Relaxed structures from a DFT study of these cases:
- tricarbonyl(trimethylenemethane)ruthenium adsorbed on a full inhibitor layer of aniline (bound by aniline → C6H6N* + H*; 1.4 per nm²) on dried amorphous SiO2, with strained, exposed Si and 1.4 free OH per nm²
- the reaction O-H* + Ru(tmm)(CO)3 → O-Ru(CO)3(tmm·H)* (Ru(tmm)(CO)3 = tricarbonyl(trimethylenemethane)ruthenium) at a full inhibitor layer of aniline (bound by aniline → C6H6N* + H*; 1.4 per nm²) on dried amorphous SiO2, with strained, exposed Si and 1.4 free OH per nm²
- the reaction Ru(tmm)(CO)3 → Ru(tmm)(CO)2* + CO (Ru(tmm)(CO)3 = tricarbonyl(trimethylenemethane)ruthenium) at a full inhibitor layer of aniline (bound by aniline → C6H6N* + H*; 1.4 per nm²) on dried amorphous SiO2, with strained, exposed Si and 1.4 free OH per nm²
- the reaction [C6H6N]* + Ru(tmm)(CO)3 → [C6H6N]Ru(tmm)(CO)2* + CO (Ru(tmm)(CO)3 = tricarbonyl(trimethylenemethane)ruthenium) at a full inhibitor layer of aniline (bound by aniline → C6H6N* + H*; 1.4 per nm²) on dried amorphous SiO2, with strained, exposed Si and 1.4 free OH per nm²
- tricarbonyl(trimethylenemethane)ruthenium adsorbed on a full inhibitor layer of aniline (bound by aniline → C6H6N* + H*; 1.4 per nm²), less one molecule per cell, on dried amorphous SiO2, with strained, exposed Si and 1.4 free OH per nm²
- the reaction O-H* + Ru(tmm)(CO)3 → O-Ru(CO)3(tmm·H)* (Ru(tmm)(CO)3 = tricarbonyl(trimethylenemethane)ruthenium) at a full inhibitor layer of aniline (bound by aniline → C6H6N* + H*; 1.4 per nm²), less one molecule per cell, on dried amorphous SiO2, with strained, exposed Si and 1.4 free OH per nm²
- the reaction Ru(tmm)(CO)3 → Ru(tmm)(CO)2* + CO (Ru(tmm)(CO)3 = tricarbonyl(trimethylenemethane)ruthenium) at a full inhibitor layer of aniline (bound by aniline → C6H6N* + H*; 1.4 per nm²), less one molecule per cell, on dried amorphous SiO2, with strained, exposed Si and 1.4 free OH per nm²
- the reaction [C6H6N]* + Ru(tmm)(CO)3 → [C6H6N]Ru(tmm)(CO)2* + CO (Ru(tmm)(CO)3 = tricarbonyl(trimethylenemethane)ruthenium) at a full inhibitor layer of aniline (bound by aniline → C6H6N* + H*; 1.4 per nm²), less one molecule per cell, on dried amorphous SiO2, with strained, exposed Si and 1.4 free OH per nm²

They can include metastable forms and reference structures, such as a clean host or a free molecule. Learned potentials proposed many of the starting structures, and made any amorphous part.

A slab (C19H28N2O61RuSi29), relaxed in r2SCAN+rVV10 with the first 34 atoms held:
140
Lattice="12.0481 0 0 -0.1842 12.0409 0 0 0 30" pbc="T T F"
H 6.495 8.504 6
H 1.397 2.37 6.221
H 5.891 4.253 6.189
H 11.44 11.547 6.235
O 0.269 11.591 6.618
O 0.771 2.226 6.933
O 8.161 3.645 7.092
H 10.633 4.226 7.212
Si 6.606 3.958 7.436
Si 6.571 8.685 7.449
Si 0.771 0.764 7.654
O 7.192 10.182 7.744
H 2.94 4.14 7.884
Si 9.444 3.98 8.027
O 5.941 2.668 8.148
O 7.549 7.546 8.092
O 5.076 8.57 8.086
O 2.237 0.405 8.21
O 6.488 5.182 8.481
O 9.145 0.083 8.704
O 11.695 0.874 8.784
O 9.067 5.368 8.81
O 3.884 10.753 8.875
O 9.703 2.679 8.951
Si 7.654 6.183 8.968
Si 7.948 10.878 9.001
Si 3.326 0.06 9.346
Si 10.2 1.178 9.301
Si 4.285 9.267 9.312
O 8.806 9.659 9.647
O 2.968 8.441 9.835
O 6.863 11.426 10.101
O 5.329 9.28 10.562
O 2.308 11.819 10.685
Si 3.034 4.303 9.315
O 3.088 5.899 9.419
O 4.476 1.157 9.658
Si 5.363 2.508 9.662
O 4.381 3.734 9.998
O 1.799 3.618 10.111
O 7.339 6.413 10.544
Si 2.869 7.008 10.541
O 6.536 2.624 10.786
O 10.355 1.107 10.904
O 1.403 6.727 11.179
Si 9.169 9.498 11.229
O 10.628 10.081 11.526
Si 1.336 3.311 11.632
O 11.765 3.27 11.556
O 4.124 7.03 11.579
O 9.054 3.209 11.706
O 9.014 7.973 11.709
Si 7.08 11.511 11.712
Si 10.458 2.391 11.893
Si 4.966 8.394 11.919
O 7.964 0.879 12.046
Si 7.632 2.457 11.964
Si 7.684 7.08 11.973
Si 1.998 0.283 12.132
O 8.112 10.349 12.11
O 2.004 1.922 12.163
O 0.296 11.858 12.359
O 6.405 7.952 12.505
O 1.77 4.565 12.601
Si 1.18 6.097 12.658
O 5.817 11.406 12.723
Si 11.376 10.665 12.833
O 4.008 9.248 12.892
O 8.016 6.04 13.173
O 2.714 11.573 13.246
O 11.719 6.019 13.253
O 10.644 1.915 13.417
O 0.155 9.401 13.397
O 7.168 2.849 13.471
O 1.884 7.224 13.601
O 10.344 11.345 13.904
Si 3.329 10.254 13.971
Si 1.077 8.452 14.332
H 0.73 2.432 14.395
Si 5.862 11.407 14.38
Si 10.259 0.804 14.523
H 5.382 4.564 14.575
H 3.175 2.61 14.67
Si 8.421 6.489 14.692
Si 7.359 1.95 14.827
O 8.398 8.093 14.84
H 7.626 8.677 14.768
H 7.968 10.805 14.82
O 6.139 0.894 14.897
O 8.682 0.991 14.861
Si 11.488 6.21 14.878
O 2.235 9.45 14.87
O 7.072 10.463 14.914
O 4.506 10.761 14.941
H 2.982 5.03 15.01
O 9.913 6.039 15.117
C 1.219 1.941 15.227
C 5.086 5.32 15.294
O 0.04 7.676 15.324
C 2.596 2.044 15.391
C 3.745 5.588 15.537
H 0.157 4.198 15.699
O 0.299 5.149 15.738
H 7.415 3.977 15.907
N 7.446 5.636 15.854
N 11.107 1.092 15.963
C 6.061 6.004 16.014
C 0.452 1.197 16.126
O 7.335 2.976 16.073
C 3.225 1.428 16.462
C 3.374 6.543 16.476
H 4.295 1.511 16.587
H 2.325 6.715 16.68
H 10.64 0.811 16.814
H 7.92 5.743 16.751
C 5.696 6.99 16.928
O 9.343 10.389 17.051
C 1.089 0.578 17.207
C 4.352 7.257 17.157
C 2.461 0.701 17.37
H 6.465 7.537 17.464
C 9.091 9.389 17.507
H 0.498 0.003 17.912
C 6.509 0.576 17.938
H 4.074 8.019 17.874
O 5.901 11.545 17.888
H 4.954 4.103 17.966
H 2.944 0.211 18.208
Ru 7.172 2.307 18.251
C 8.929 1.732 18.527
H 7.1 5.192 18.567
C 5.19 3.324 18.684
O 9.966 1.328 18.845
H 4.385 2.646 18.935
C 7.328 4.347 19.209
C 6.232 3.535 19.627
H 8.175 4.467 19.871
C 6.637 2.342 20.331
H 5.873 1.624 20.607
H 7.479 2.404 21.011

A slab (C18H28N2O60RuSi29), relaxed in r2SCAN+rVV10 with the first 34 atoms held:
138
Lattice="12.0481 0 0 -0.1842 12.0409 0 0 0 30" pbc="T T F"
H 6.495 8.504 6
H 1.397 2.37 6.221
H 5.891 4.253 6.189
H 11.44 11.547 6.235
O 0.269 11.591 6.618
O 0.771 2.226 6.933
O 8.161 3.645 7.092
H 10.633 4.226 7.212
Si 6.606 3.958 7.436
Si 6.571 8.685 7.449
Si 0.771 0.764 7.654
O 7.192 10.182 7.744
H 2.94 4.14 7.884
Si 9.444 3.98 8.027
O 5.941 2.668 8.148
O 7.549 7.546 8.092
O 5.076 8.57 8.086
O 2.237 0.405 8.21
O 6.488 5.182 8.481
O 9.145 0.083 8.704
O 11.695 0.874 8.784
O 9.067 5.368 8.81
O 3.884 10.753 8.875
O 9.703 2.679 8.951
Si 7.654 6.183 8.968
Si 7.948 10.878 9.001
Si 3.326 0.06 9.346
Si 10.2 1.178 9.301
Si 4.285 9.267 9.312
O 8.806 9.659 9.647
O 2.968 8.441 9.835
O 6.863 11.426 10.101
O 5.329 9.28 10.562
O 2.308 11.819 10.685
Si 3.035 4.297 9.318
O 3.075 5.894 9.426
O 4.475 1.158 9.659
Si 5.365 2.508 9.66
O 4.389 3.738 9.998
O 1.812 3.595 10.119
O 7.338 6.411 10.544
Si 2.865 7.008 10.543
O 6.552 2.62 10.767
O 10.361 1.109 10.905
O 1.4 6.735 11.188
Si 9.173 9.493 11.225
O 10.637 10.071 11.512
Si 1.342 3.306 11.643
O 11.771 3.272 11.553
O 4.125 7.029 11.577
O 9.064 3.203 11.734
O 9.018 7.969 11.703
Si 7.088 11.507 11.713
Si 10.473 2.386 11.903
Si 4.968 8.39 11.917
O 7.978 0.874 12.031
Si 7.637 2.449 11.952
Si 7.687 7.08 11.97
Si 2.001 0.278 12.137
O 8.116 10.342 12.108
O 2 1.916 12.189
O 0.304 11.84 12.361
O 6.409 7.952 12.502
O 1.778 4.567 12.597
Si 1.183 6.093 12.664
O 5.836 11.415 12.742
Si 11.38 10.649 12.824
O 4.016 9.244 12.896
O 8.024 6.047 13.173
O 2.727 11.568 13.242
O 11.724 6.023 13.262
O 10.69 1.902 13.423
O 7.123 2.826 13.444
O 0.153 9.384 13.394
O 1.894 7.215 13.609
O 10.335 11.329 13.881
Si 3.332 10.247 13.972
Si 1.075 8.439 14.333
Si 5.87 11.407 14.396
Si 10.267 0.787 14.507
H 0.845 2.352 14.578
H 5.293 4.383 14.748
Si 8.406 6.503 14.696
O 8.688 1.006 14.826
Si 7.357 1.953 14.807
H 7.63 8.7 14.779
O 6.15 0.886 14.946
H 3.288 2.325 14.937
Si 11.469 6.194 14.882
O 8.391 8.103 14.857
O 2.232 9.447 14.867
O 4.511 10.753 14.945
H 7.966 10.812 14.909
O 7.07 10.462 14.95
O 9.891 6.047 15.141
H 2.899 4.868 15.199
O 0.04 7.66 15.324
C 1.272 1.755 15.373
C 5.009 5.228 15.365
C 2.642 1.758 15.599
C 3.671 5.506 15.613
O 0.233 5.037 15.654
H 7.384 4.036 15.804
N 7.386 5.64 15.813
C 5.996 6.022 15.942
N 11.085 0.999 15.981
O 7.351 3.026 16.014
C 0.427 1.01 16.199
H 11.872 4.514 16.354
C 3.316 6.584 16.415
H 2.271 6.772 16.627
C 3.188 1.049 16.661
H 7.82 5.698 16.736
C 5.642 7.132 16.706
H 10.574 0.66 16.785
H 4.257 1.05 16.825
C 4.301 7.411 16.94
H 6.418 7.758 17.134
C 0.976 0.299 17.27
C 2.344 0.329 17.5
H 4.029 8.271 17.54
O 10.798 3.756 17.85
C 9.722 3.33 17.907
H 0.139 11.762 17.915
C 8.407 0.863 17.969
O 8.516 11.785 17.953
Ru 7.981 2.679 18.139
H 5.137 2.815 18.33
H 2.57 11.814 18.335
H 6.269 4.989 18.395
C 5.904 2.416 18.985
C 7.049 4.547 19.007
H 5.713 1.44 19.415
H 7.746 5.236 19.471
C 6.756 3.322 19.677
C 7.906 2.706 20.293
H 7.787 1.73 20.748
H 8.643 3.347 20.762

A slab (C12H22N2O58Si29), relaxed in r2SCAN+rVV10 with the first 34 atoms held:
123
Lattice="12.0481 0 0 -0.1842 12.0409 0 0 0 27.5" pbc="T T F"
H 6.495 8.504 6
H 1.397 2.37 6.221
H 5.891 4.253 6.189
H 11.44 11.547 6.235
O 0.269 11.591 6.618
O 0.771 2.226 6.933
O 8.161 3.645 7.092
H 10.633 4.226 7.212
Si 6.606 3.958 7.436
Si 6.571 8.685 7.449
Si 0.771 0.764 7.654
O 7.192 10.182 7.743
H 2.94 4.14 7.884
Si 9.444 3.98 8.027
O 5.941 2.668 8.148
O 7.549 7.546 8.092
O 5.076 8.57 8.086
O 2.237 0.405 8.21
O 6.488 5.182 8.481
O 9.145 0.083 8.704
O 11.695 0.874 8.784
O 9.067 5.368 8.81
O 3.884 10.753 8.875
O 9.703 2.679 8.951
Si 7.654 6.183 8.968
Si 7.948 10.878 9
Si 3.326 0.06 9.347
Si 10.2 1.178 9.301
Si 4.285 9.267 9.312
O 8.806 9.659 9.647
O 2.968 8.441 9.835
O 6.863 11.426 10.101
O 5.329 9.28 10.562
O 2.308 11.819 10.685
Si 3.028 4.29 9.321
O 3.063 5.888 9.432
O 4.474 1.159 9.661
Si 5.367 2.509 9.661
O 4.385 3.736 9.997
O 1.807 3.585 10.122
O 7.341 6.407 10.55
Si 2.861 7.009 10.542
O 6.558 2.633 10.76
O 10.357 1.106 10.904
O 1.392 6.748 11.187
Si 9.163 9.497 11.228
O 10.619 10.081 11.537
Si 1.329 3.301 11.646
O 11.759 3.272 11.558
O 4.118 7.03 11.579
O 9.017 7.968 11.701
Si 7.075 11.504 11.72
O 9.06 3.19 11.774
Si 10.47 2.37 11.919
Si 4.961 8.394 11.916
O 7.96 0.874 12.021
Si 7.619 2.448 11.968
Si 7.681 7.089 11.972
Si 1.996 0.28 12.127
O 8.103 10.334 12.109
O 1.985 1.914 12.2
O 0.303 11.829 12.342
O 6.4 7.955 12.502
O 1.771 4.57 12.59
Si 1.179 6.094 12.655
O 5.825 11.393 12.747
Si 11.381 10.652 12.839
O 4.001 9.25 12.887
O 8.018 6.077 13.202
O 11.719 6.013 13.261
O 2.71 11.581 13.25
O 10.728 1.859 13.422
O 7.066 2.835 13.44
O 0.151 9.373 13.391
O 1.887 7.208 13.613
Si 3.334 10.259 13.969
O 10.401 11.321 13.959
Si 1.086 8.444 14.33
H 5.533 4.761 14.377
Si 5.884 11.402 14.412
Si 10.213 0.78 14.517
H 1.068 0.675 14.656
O 8.645 1.036 14.744
Si 8.458 6.512 14.703
O 8.415 8.156 14.73
H 7.325 9.673 14.679
Si 7.315 1.967 14.816
H 3.101 4.995 14.772
O 6.118 0.884 14.948
Si 11.515 6.193 14.885
O 2.234 9.453 14.864
O 4.491 10.777 14.946
O 7.137 10.575 14.977
H 3.322 1.532 15.174
C 5.162 5.388 15.181
O 9.937 6.05 15.159
H 9.118 8.609 15.205
O 0.043 7.673 15.328
C 3.799 5.527 15.405
C 1.223 1.301 15.525
O 0.325 5.139 15.743
C 2.491 1.776 15.826
H 0.15 4.195 15.815
H 7.431 3.923 15.917
N 7.466 5.767 15.893
N 10.904 1.124 16.044
C 6.062 6.016 16.038
O 7.377 2.955 16.074
C 0.134 1.59 16.352
C 3.329 6.303 16.458
H 2.265 6.375 16.639
H 10.219 1.338 16.755
H 7.924 5.843 16.796
C 2.704 2.546 16.965
C 5.598 6.816 17.078
H 3.694 2.92 17.194
C 4.232 6.958 17.285
C 0.354 2.367 17.496
H 6.308 7.317 17.727
C 1.629 2.832 17.796
H 3.876 7.577 18.1
H 11.567 2.599 18.151
H 1.775 3.436 18.684

A slab (C19H28N2O61RuSi29), relaxed in r2SCAN+rVV10 with the first 34 atoms held:
140
Lattice="12.0481 0 0 -0.1842 12.0409 0 0 0 30" pbc="T T F"
H 6.495 8.504 6
H 1.397 2.37 6.221
H 5.891 4.253 6.189
H 11.44 11.547 6.235
O 0.269 11.591 6.618
O 0.771 2.226 6.933
O 8.161 3.645 7.092
H 10.633 4.226 7.212
Si 6.606 3.958 7.436
Si 6.571 8.685 7.449
Si 0.771 0.764 7.654
O 7.192 10.182 7.744
H 2.94 4.14 7.884
Si 9.444 3.98 8.027
O 5.941 2.668 8.148
O 7.549 7.546 8.092
O 5.076 8.57 8.086
O 2.237 0.405 8.21
O 6.488 5.182 8.481
O 9.145 0.083 8.704
O 11.695 0.874 8.784
O 9.067 5.368 8.81
O 3.884 10.753 8.875
O 9.703 2.679 8.951
Si 7.654 6.183 8.968
Si 7.948 10.878 9.001
Si 3.326 0.06 9.346
Si 10.2 1.178 9.301
Si 4.285 9.267 9.312
O 8.806 9.659 9.647
O 2.968 8.441 9.835
O 6.863 11.426 10.101
O 5.329 9.28 10.562
O 2.308 11.819 10.685
Si 3.036 4.291 9.321
O 3.079 5.89 9.419
O 4.475 1.157 9.659
Si 5.371 2.504 9.663
O 4.391 3.733 10
O 1.812 3.601 10.132
O 7.341 6.404 10.547
Si 2.862 7.005 10.533
O 6.561 2.608 10.767
O 10.353 1.107 10.909
O 1.39 6.737 11.164
Si 9.147 9.493 11.232
O 10.591 10.107 11.541
O 11.764 3.259 11.566
O 4.117 7.021 11.573
Si 1.333 3.308 11.655
O 9.015 7.963 11.707
Si 7.063 11.501 11.716
O 9.061 3.181 11.779
Si 10.473 2.367 11.932
Si 4.962 8.383 11.911
Si 7.624 2.433 11.977
Si 7.68 7.076 11.974
Si 1.992 0.289 12.122
O 7.967 0.857 12.055
O 8.071 10.316 12.109
O 2.003 1.923 12.201
O 0.286 11.868 12.323
O 6.398 7.942 12.497
O 1.748 4.581 12.604
Si 1.153 6.106 12.639
O 5.785 11.409 12.708
Si 11.375 10.683 12.824
O 4.005 9.234 12.887
O 8.011 6.044 13.185
O 11.68 6.048 13.216
O 2.694 11.558 13.232
O 0.167 9.418 13.356
O 10.72 1.888 13.457
O 7.081 2.824 13.451
O 1.856 7.226 13.591
Si 3.325 10.243 13.957
O 10.409 11.354 13.961
Si 1.064 8.467 14.309
Si 5.865 11.39 14.369
Si 10.236 0.792 14.548
H 5.428 4.688 14.502
H 7.29 9.644 14.54
Si 8.417 6.468 14.701
O 8.296 8.094 14.735
O 8.685 1.088 14.843
Si 7.308 1.967 14.834
Si 11.479 6.234 14.842
H 1.135 0.226 14.857
O 6.141 0.854 14.937
H 3.021 5.13 14.876
O 2.224 9.452 14.855
O 7.13 10.542 14.872
O 4.48 10.779 14.929
O 9.913 6.034 15.143
H 3.433 1.089 15.151
C 5.108 5.407 15.249
O -0.009 7.718 15.285
C 1.324 1.062 15.519
C 3.76 5.664 15.458
H 8.709 8.545 15.495
C 2.618 1.529 15.708
H 0.252 4.267 15.744
O 0.351 5.224 15.684
H 9.298 10.199 15.782
H 7.348 3.933 15.925
N 7.443 5.692 15.895
C 6.057 6.045 16.042
N 10.989 1.089 16.116
O 7.254 2.96 16.084
C 0.27 1.613 16.239
C 3.357 6.565 16.436
H 10.349 1.698 16.632
C 2.878 2.542 16.623
H 2.301 6.735 16.61
H 10.401 8.956 16.62
C 9.74 9.813 16.691
H 3.891 2.895 16.77
H 7.913 5.767 16.794
C 5.66 6.974 17
C 0.526 2.64 17.149
H 7.901 11.716 17.106
C 4.31 7.234 17.195
C 1.827 3.093 17.342
H 6.41 7.488 17.594
H 11.761 3.055 17.733
C 0.417 10.877 17.724
O 1.464 10.403 17.755
Ru 10.682 11.487 17.823
H 4.003 7.957 17.941
C 9.126 10.142 17.942
H 2.01 3.893 18.05
C 8.427 11.383 17.993
C 9.059 2.756 18.252
H 8.031 11.716 18.945
O 8.32 2.979 19.072
H 10.596 8.995 19.067
C 9.967 9.877 19.081
C 11.201 0.646 19.23
H 9.626 10.191 20.06
O 11.382 1.292 20.167

A slab (C18H28N2O60RuSi29), relaxed in r2SCAN+rVV10 with the first 34 atoms held:
138
Lattice="12.0481 0 0 -0.1842 12.0409 0 0 0 30" pbc="T T F"
H 6.495 8.504 6
H 1.397 2.37 6.221
H 5.891 4.253 6.189
H 11.44 11.547 6.235
O 0.269 11.591 6.618
O 0.771 2.226 6.933
O 8.161 3.645 7.092
H 10.633 4.226 7.212
Si 6.606 3.958 7.436
Si 6.571 8.685 7.449
Si 0.771 0.764 7.654
O 7.192 10.182 7.744
H 2.94 4.14 7.884
Si 9.444 3.98 8.027
O 5.941 2.668 8.148
O 7.549 7.546 8.092
O 5.076 8.57 8.086
O 2.237 0.405 8.21
O 6.488 5.182 8.481
O 9.145 0.083 8.704
O 11.695 0.874 8.784
O 9.067 5.368 8.81
O 3.884 10.753 8.875
O 9.703 2.679 8.951
Si 7.654 6.183 8.968
Si 7.948 10.878 9.001
Si 3.326 0.06 9.346
Si 10.2 1.178 9.301
Si 4.285 9.267 9.312
O 8.806 9.659 9.647
O 2.968 8.441 9.835
O 6.863 11.426 10.101
O 5.329 9.28 10.562
O 2.308 11.819 10.685
Si 3.033 4.291 9.322
O 3.076 5.889 9.424
O 4.476 1.157 9.66
Si 5.371 2.506 9.664
O 4.388 3.732 9.999
O 1.808 3.599 10.131
O 7.339 6.406 10.546
Si 2.863 7.006 10.536
O 6.558 2.62 10.773
O 10.356 1.107 10.907
O 1.393 6.741 11.171
Si 9.147 9.491 11.231
O 10.598 10.095 11.528
O 11.762 3.259 11.573
O 4.116 7.026 11.577
Si 1.332 3.307 11.655
O 9.011 7.964 11.712
Si 7.066 11.504 11.717
O 9.064 3.181 11.788
Si 10.473 2.362 11.934
Si 4.961 8.387 11.913
O 7.972 0.862 12.035
Si 7.624 2.436 11.98
Si 7.677 7.076 11.975
Si 1.992 0.29 12.121
O 8.078 10.322 12.11
O 2.001 1.923 12.203
O 0.287 11.863 12.312
O 6.397 7.945 12.498
O 1.752 4.577 12.604
Si 1.16 6.103 12.644
O 5.793 11.423 12.719
Si 11.395 10.661 12.805
O 4.009 9.244 12.89
O 8.005 6.038 13.182
O 11.685 6.049 13.214
O 2.688 11.566 13.239
O 0.202 9.398 13.318
O 10.726 1.862 13.452
O 7.086 2.809 13.462
O 1.871 7.211 13.604
Si 3.324 10.251 13.96
O 10.436 11.314 13.957
Si 1.078 8.46 14.304
Si 5.864 11.397 14.381
Si 10.237 0.75 14.524
H 5.427 4.626 14.526
H 7.26 9.627 14.548
Si 8.408 6.456 14.7
O 8.267 8.079 14.745
O 8.679 1.008 14.785
Si 7.342 1.943 14.837
Si 11.477 6.242 14.838
H 1.125 0.236 14.89
H 3.02 5.077 14.893
O 2.227 9.452 14.858
O 7.112 10.526 14.883
O 4.472 10.796 14.934
O 6.147 0.859 14.963
O 9.911 6.039 15.136
H 3.407 1.117 15.238
C 5.108 5.356 15.262
O -0.011 7.728 15.274
C 3.76 5.618 15.467
H 8.68 8.532 15.503
C 1.29 1.072 15.558
O 0.347 5.234 15.685
C 2.575 1.551 15.776
H 0.233 4.278 15.757
H 9.299 10.162 15.774
H 7.426 3.903 15.938
N 7.445 5.664 15.893
C 6.057 6.01 16.04
N 10.949 1.066 16.108
O 7.423 2.925 16.094
C 0.217 1.612 16.258
C 3.358 6.537 16.429
H 10.283 1.665 16.595
H 2.302 6.711 16.599
H 10.39 8.926 16.637
C 2.804 2.564 16.699
C 9.726 9.781 16.694
H 7.915 5.745 16.791
H 3.809 2.927 16.872
C 5.662 6.956 16.983
H 7.87 11.678 17.068
C 0.439 2.643 17.17
C 4.311 7.218 17.175
C 1.732 3.108 17.394
H 6.412 7.482 17.565
H 11.657 3.05 17.738
O 1.433 10.42 17.795
C 0.38 10.884 17.753
Ru 10.636 11.47 17.823
H 4.005 7.955 17.908
C 9.088 10.115 17.932
C 8.384 11.353 17.964
H 1.891 3.908 18.105
H 7.979 11.697 18.908
H 10.553 8.988 19.085
C 9.918 9.866 19.084
C 11.105 0.655 19.22
H 9.563 10.186 20.056
O 11.252 1.318 20.151

A slab (C13H21NO61RuSi29), relaxed in r2SCAN+rVV10 with the first 34 atoms held:
126
Lattice="12.0481 0 0 -0.1842 12.0409 0 0 0 27.5" pbc="T T F"
H 6.495 8.504 6
H 1.397 2.37 6.221
H 5.891 4.253 6.189
H 11.44 11.547 6.235
O 0.269 11.591 6.618
O 0.771 2.226 6.933
O 8.161 3.645 7.092
H 10.633 4.226 7.212
Si 6.606 3.958 7.436
Si 6.571 8.685 7.449
Si 0.771 0.764 7.654
O 7.192 10.182 7.743
H 2.94 4.14 7.884
Si 9.444 3.98 8.027
O 5.941 2.668 8.148
O 7.549 7.546 8.092
O 5.076 8.57 8.086
O 2.237 0.405 8.21
O 6.488 5.182 8.481
O 9.145 0.083 8.704
O 11.695 0.874 8.784
O 9.067 5.368 8.81
O 3.884 10.753 8.875
O 9.703 2.679 8.951
Si 7.654 6.183 8.968
Si 7.948 10.878 9
Si 3.326 0.06 9.347
Si 10.2 1.178 9.301
Si 4.285 9.267 9.312
O 8.806 9.659 9.647
O 2.968 8.441 9.835
O 6.863 11.426 10.101
O 5.329 9.28 10.562
O 2.308 11.819 10.685
Si 3.009 4.268 9.351
O 3.085 5.868 9.448
O 4.485 1.136 9.638
Si 5.368 2.477 9.657
O 4.378 3.692 10.017
O 1.774 3.612 10.199
Si 2.871 7.005 10.545
O 7.368 6.379 10.559
O 6.58 2.459 10.755
O 10.332 1.051 10.887
O 1.404 6.729 11.185
Si 9.202 9.499 11.218
O 4.14 7.026 11.572
O 10.644 10.103 11.571
O 9.063 3.164 11.677
Si 1.343 3.286 11.744
O 9.064 7.964 11.652
Si 7.055 11.497 11.697
O 11.773 3.108 11.819
Si 5.003 8.374 11.91
Si 10.412 2.254 11.981
Si 7.631 2.479 11.982
Si 7.741 7.08 11.969
O 8.072 10.313 12.047
Si 2.025 0.265 12.171
O 2.075 1.909 12.227
O 8.024 0.842 12.253
O 6.452 7.95 12.477
O 0.306 11.883 12.485
O 5.719 11.561 12.587
O 1.74 4.601 12.653
Si 1.185 6.156 12.689
O 4.095 9.244 12.9
Si 11.313 10.715 12.928
O 8.105 6.144 13.242
O 11.745 6.113 13.334
O 2.818 11.583 13.254
O 10.24 1.551 13.398
O 7.048 3.015 13.375
O 1.908 7.337 13.557
O 0.155 9.518 13.552
O 10.085 11.231 13.897
Si 9.119 0.401 13.992
Si 3.513 10.294 13.979
Si 5.99 11.711 14.234
H 5.561 5.216 14.339
Si 1.171 8.557 14.375
O 7.588 11.364 14.36
H 7.981 9.026 14.455
O 8.654 8.368 14.648
H 0.313 2.224 14.7
Si 8.517 6.757 14.711
O 5.942 1.164 14.807
H 3.138 5.386 14.753
Si 7.11 2.308 14.875
O 2.392 9.517 14.881
O 4.81 10.779 14.856
Si 11.548 6.336 14.962
O 8.531 1.53 15.055
H 1.966 2.969 15.06
C 5.187 5.805 15.169
O 9.968 6.254 15.218
C 1.215 2.227 15.306
C 3.825 5.904 15.408
O 0.194 7.758 15.409
H 11.725 0.086 15.704
H 0.123 4.291 15.8
O 0.31 5.235 15.818
C 1.651 0.974 15.851
N 7.479 6.122 15.934
O 6.823 3.349 16.037
H 7.182 4.26 15.982
C 6.083 6.392 16.06
C 0.6 0.1 16.268
H 3.55 1.778 16.528
C 3.343 6.617 16.499
C 2.774 1.05 16.728
H 2.28 6.655 16.695
H 7.937 6.231 16.835
H 0.672 11.228 16.792
C 5.606 7.133 17.138
H 3.08 0.157 17.259
C 4.239 7.246 17.353
Ru 0.861 1.95 17.511
C 11.095 2.558 17.586
O 10.022 2.954 17.616
H 6.31 7.597 17.821
C 1.635 3.565 18.195
H 3.875 7.807 18.205
O 2.118 4.506 18.626
C 0.851 1.047 19.193
O 0.843 0.469 20.179
